Relaxed structures from a DFT study of the reaction O-H* + O-Hf(NEtMe)3* → (O)2Hf(NEtMe)2* + HNEtMe (later ligand exchange; following O-H* + Hf(NEtMe)4 → O-Hf(NEtMe)3* + HNEtMe; the grafted Hf is bonded to one O and one OH of the surface) on hydroxylated hexagonal La2O3(0001), with 10.0 OH per nm²

They can include metastable forms and reference structures, such as a clean host or a free molecule. Learned potentials proposed many of the starting structures, and made any amorphous part.

A slab (C6H26HfLa36N2O60), relaxed in r2SCAN+rVV10 with the first 45 atoms held:
131
Lattice="11.7859 0 0 -5.893 10.2069 0 0 0 30" pbc="T T F"
O 1.963 1.134 6
O 5.891 1.134 6
O 9.82 1.134 6
O -0.001 4.536 6
O 3.927 4.536 6
O 7.856 4.536 6
O -1.966 7.938 6
O 1.963 7.938 6
O 5.891 7.938 6
La -0.001 2.267 6.603
La 3.928 2.267 6.603
La 7.856 2.267 6.603
La -1.965 5.67 6.603
La 1.963 5.67 6.603
La 5.892 5.67 6.603
La -3.93 9.072 6.603
La -0.001 9.072 6.603
La 3.928 9.072 6.603
O 3.926 0 8.106
O 7.855 0 8.106
O 11.784 0 8.106
O 1.962 3.402 8.106
O 5.891 3.402 8.106
O 9.82 3.402 8.106
O -0.002 6.805 8.106
O 3.926 6.805 8.106
O 7.855 6.805 8.106
La 1.96 1.131 9.585
La 5.888 1.131 9.585
La 9.817 1.131 9.585
La -0.005 4.533 9.585
La 3.924 4.533 9.585
La 7.853 4.533 9.585
La -1.969 7.936 9.585
La 1.96 7.936 9.585
La 5.888 7.936 9.585
O -0.004 2.265 10.241
O 3.924 2.265 10.241
O 7.853 2.265 10.241
O -1.968 5.668 10.241
O 1.96 5.668 10.241
O 5.889 5.668 10.241
O -3.933 9.07 10.241
O -0.004 9.07 10.241
O 3.924 9.07 10.241
O 5.89 7.917 11.949
O 5.887 1.054 12.024
O 1.894 1.17 12.029
O 9.884 1.175 12.036
O 3.976 4.575 12.089
O 7.797 4.575 12.084
O -1.927 7.887 12.12
O 1.93 7.898 12.137
O -0.014 4.563 12.312
La -0.007 9.068 12.649
La 3.904 2.231 12.671
La 7.867 2.232 12.679
La 5.888 5.773 12.74
La -3.986 9.091 12.737
La 4.001 9.103 12.735
La 0 2.225 12.809
La -2.073 5.649 12.778
La 2.047 5.638 12.761
O 5.876 2.824 14.162
O 5.94 9.857 14.163
O 2.473 3.244 14.311
O -4.03 7.185 14.293
O 4.037 7.207 14.283
O 3.639 0.195 14.385
O 8.135 0.218 14.4
O 9.211 3.25 14.371
H 5.886 3.671 14.678
O -0.005 8.649 14.989
O 1.674 5.846 15.175
O -1.69 5.855 15.193
O -0.05 2.322 15.346
O 5.879 5.2 15.271
La 5.884 0.797 15.664
La 2.035 1.356 15.771
La 5.904 7.807 15.752
La 2.125 8.05 15.811
La 9.647 1.394 15.867
La 3.682 4.658 15.863
La 8.068 4.677 15.896
La -2.093 8.057 15.886
La -0.013 4.552 16.069
O 4.222 2.365 16.613
O 7.462 2.407 16.748
O -4.253 9.407 16.789
O 4.308 9.425 16.764
O 3.89 6.656 17.227
O 7.913 6.657 17.284
O -1.848 3.621 17.402
O 1.834 3.618 17.386
O 1.531 9.739 17.388
H 4.255 2.089 17.537
O -0.044 7.293 17.536
O -1.438 9.825 17.451
H 3.903 9.275 17.626
H 7.253 2.129 17.656
H -3.892 9.309 17.677
H 3.868 6.739 18.184
H -3.897 6.767 18.238
H 2.084 3.49 18.305
H 9.635 3.485 18.304
H -0.174 6.816 18.367
H 5.432 3.642 18.602
Hf 0.065 9.358 18.583
H 1.918 6.52 19.297
N 6.049 1.113 19.447
H 4.042 1.609 19.38
C 5.149 3.452 19.643
H 8.039 0.644 19.921
C 4.956 1.948 19.889
H 4.23 4.005 19.862
H 2.675 7.999 19.912
H 7.7 2.37 19.996
C 7.266 1.373 20.191
C 2.184 7.064 20.209
H 5.933 3.863 20.282
N 0.019 8.215 20.367
H -1.805 9.217 20.683
H 2.908 6.467 20.766
H 4.754 1.81 20.969
C 0.953 7.361 21.053
C -1.118 8.532 21.202
H 7.12 1.302 21.283
H 0.482 6.403 21.343
H -1.706 7.641 21.48
H 1.276 7.823 22.004
H -0.828 9.032 22.142

A slab (C6H26HfLa36N2O60), relaxed in r2SCAN+rVV10 with the first 45 atoms held:
131
Lattice="11.7859 0 0 -5.893 10.2069 0 0 0 30" pbc="T T F"
O 1.963 1.134 6
O 5.892 1.134 6
O 9.82 1.134 6
O -0.001 4.536 6
O 3.927 4.536 6
O 7.856 4.536 6
O -1.966 7.938 6
O 1.963 7.938 6
O 5.892 7.938 6
La -0.001 2.267 6.603
La 3.928 2.267 6.603
La 7.856 2.267 6.603
La -1.965 5.67 6.603
La 1.963 5.67 6.603
La 5.892 5.67 6.603
La -3.93 9.072 6.603
La -0.001 9.072 6.603
La 3.928 9.072 6.603
O 3.926 0 8.106
O 7.855 0 8.106
O 11.784 0 8.106
O 1.962 3.402 8.106
O 5.891 3.402 8.106
O 9.82 3.402 8.106
O -0.002 6.805 8.106
O 3.926 6.805 8.106
O 7.855 6.805 8.106
La 1.96 1.131 9.585
La 5.888 1.131 9.585
La 9.817 1.131 9.585
La -0.005 4.533 9.585
La 3.924 4.533 9.585
La 7.853 4.533 9.585
La -1.969 7.936 9.585
La 1.96 7.936 9.585
La 5.888 7.936 9.585
O -0.004 2.265 10.241
O 3.924 2.265 10.241
O 7.853 2.265 10.241
O -1.968 5.668 10.241
O 1.96 5.668 10.241
O 5.889 5.668 10.241
O -3.933 9.07 10.241
O -0.004 9.07 10.241
O 3.924 9.07 10.241
O 5.897 1.033 12.007
O 1.898 1.193 12.032
O 9.876 1.182 12.036
O 5.876 7.949 11.953
O 3.998 4.568 12.098
O 7.787 4.563 12.096
O 1.93 7.874 12.146
O -0.001 4.564 12.231
O -1.941 7.884 12.171
La 3.938 2.208 12.679
La 7.852 2.212 12.686
La 5.898 5.801 12.745
La -4.013 9.127 12.717
La 0.002 9.057 12.665
La -0.007 2.246 12.802
La -2.053 5.608 12.759
La 2.053 5.613 12.755
La 3.974 9.112 12.751
O 5.85 10.012 14.196
O 5.892 2.701 14.259
O 2.622 3.202 14.345
O 9.222 3.207 14.33
O 4.072 7.23 14.333
O -4.109 7.251 14.255
O 3.607 0.141 14.396
O 8.197 0.141 14.434
H 5.911 3.592 14.689
O 0.022 8.632 14.998
O 5.919 5.154 15.237
O -1.711 5.827 15.155
O 1.738 5.79 15.151
O 0.036 2.493 15.343
La 9.831 1.363 15.73
La -2.196 8.058 15.697
La 5.879 0.712 15.824
La 2.022 1.401 15.784
La 5.901 7.772 15.806
La 2.126 7.976 15.849
La 3.737 4.603 15.87
La 8.095 4.602 15.901
La 0.012 4.751 16.314
O 7.582 2.243 16.765
O 4.275 2.325 16.771
O -4.299 9.429 16.788
O 4.168 9.415 16.876
O 7.88 6.625 17.157
O 3.947 6.616 17.261
O -1.865 3.569 17.418
O 1.894 3.577 17.413
O -1.409 9.634 17.407
O 0.208 6.948 17.465
H -3.866 9.262 17.634
O 1.291 9.595 17.607
H 4.157 2.08 17.695
H 7.685 2.228 17.722
H 4.199 9.099 17.785
H -3.431 6.914 17.971
H 1.997 9.958 18.147
H 3.897 6.637 18.221
H 2.135 3.527 18.341
H -2.038 3.53 18.362
Hf -0.363 8.432 18.554
N -2.178 7.54 19.34
H 6.827 7.925 19.256
H 2.012 6.868 19.382
H -1.253 5.666 19.479
H -2.978 9.431 19.657
H -2.944 5.643 19.982
C -2.024 6.251 19.992
C -3.023 8.435 20.12
C -4.494 8.022 20.241
H 2.697 9.151 20.29
H 5.241 0.455 20.415
H 6.975 0.837 20.387
N 0.592 8.967 20.356
C 2.144 7.068 20.451
H 3.154 6.767 20.739
C 6.222 0.116 20.773
H 7.188 7.064 20.753
C 1.898 8.535 20.772
H -5.052 8.766 20.815
H -1.716 6.35 21.048
H 1.431 6.438 20.989
H -2.617 8.555 21.142
H 6.217 0.23 21.868
H 2.038 8.696 21.854

A slab (C6H26HfLa36N2O60), relaxed in r2SCAN+rVV10 with the first 45 atoms held:
131
Lattice="11.7859 0 0 -5.893 10.2069 0 0 0 30" pbc="T T F"
O 1.963 1.134 6
O 5.892 1.134 6
O 9.82 1.134 6
O -0.001 4.536 6
O 3.927 4.536 6
O 7.856 4.536 6
O -1.966 7.938 6
O 1.963 7.938 6
O 5.892 7.938 6
La -0.001 2.267 6.603
La 3.928 2.267 6.603
La 7.856 2.267 6.603
La -1.965 5.67 6.603
La 1.963 5.67 6.603
La 5.892 5.67 6.603
La -3.93 9.072 6.603
La -0.001 9.072 6.603
La 3.928 9.072 6.603
O 3.926 0 8.106
O 7.855 0 8.106
O 11.784 0 8.106
O 1.962 3.402 8.106
O 5.891 3.402 8.106
O 9.82 3.402 8.106
O -0.002 6.805 8.106
O 3.926 6.805 8.106
O 7.855 6.805 8.106
La 1.96 1.131 9.585
La 5.888 1.131 9.585
La 9.817 1.131 9.585
La -0.005 4.533 9.585
La 3.924 4.533 9.585
La 7.853 4.533 9.585
La -1.969 7.936 9.585
La 1.96 7.936 9.585
La 5.888 7.936 9.585
O -0.004 2.265 10.241
O 3.924 2.265 10.241
O 7.853 2.265 10.241
O -1.968 5.668 10.241
O 1.96 5.668 10.241
O 5.889 5.668 10.241
O -3.933 9.07 10.241
O -0.004 9.07 10.241
O 3.924 9.07 10.241
O 5.897 1.031 12.006
O 1.896 1.191 12.033
O 9.878 1.181 12.039
O 5.874 7.949 11.954
O 3.997 4.57 12.096
O 7.788 4.566 12.093
O 1.933 7.873 12.142
O 0 4.566 12.225
O -1.941 7.881 12.175
La 3.938 2.207 12.675
La 7.851 2.213 12.684
La 5.897 5.8 12.745
La -4.013 9.124 12.714
La 0.004 9.054 12.665
La -0.007 2.252 12.797
La -2.051 5.604 12.762
La 2.054 5.614 12.76
La 3.971 9.111 12.754
O 5.856 10.003 14.213
O 5.887 2.707 14.251
O 2.627 3.2 14.34
O 9.214 3.22 14.325
O -4.11 7.249 14.258
O 4.072 7.235 14.337
O 3.611 0.132 14.387
O 8.188 0.156 14.43
H 5.916 3.597 14.685
O 0.03 8.614 14.996
O 5.922 5.156 15.238
O -1.7 5.829 15.165
O 1.745 5.777 15.158
O 0.03 2.504 15.327
La 9.828 1.372 15.724
La -2.195 8.063 15.686
La 5.885 0.709 15.808
La 2.009 1.398 15.768
La 5.899 7.782 15.805
La 3.745 4.588 15.874
La 8.099 4.609 15.901
La 2.122 7.96 15.874
La 0.021 4.761 16.341
O 7.57 2.26 16.748
O 4.273 2.305 16.767
O -4.301 9.44 16.804
O 4.149 9.427 16.894
O 7.896 6.638 17.159
O 3.962 6.608 17.257
O -1.857 3.539 17.406
O 1.892 3.541 17.402
O -1.398 9.606 17.398
O 0.293 6.933 17.507
H -3.841 9.283 17.638
O 1.278 9.639 17.6
H 4.154 2.048 17.688
H 7.665 2.209 17.704
H 4.251 9.126 17.803
H -3.423 6.911 17.976
H 2.055 9.911 18.094
H 3.872 6.633 18.214
H 2.133 3.46 18.328
H 9.73 3.49 18.345
Hf -0.332 8.442 18.563
H 6.952 8.011 19.288
H -1.221 5.536 19.397
N -2.065 7.449 19.389
H -2.948 5.533 19.77
H 6.825 0.778 19.868
C -2.01 6.098 19.909
H -2.78 9.347 19.85
C -2.886 8.319 20.224
C -4.377 7.976 20.281
N 0.555 9.012 20.376
H 7.246 6.976 20.686
C 6.852 0.137 20.761
H -4.902 8.683 20.927
H -1.786 6.072 20.99
H 0.553 7.026 21.046
H 7.901 0.142 21.115
H -2.498 8.335 21.259
C 0.753 8.035 21.423
H 4.939 0.816 21.515
C 5.982 0.786 21.839
H 1.791 8.04 21.798
H 6.312 1.807 22.048
H 0.098 8.176 22.297
H 6.026 0.228 22.775
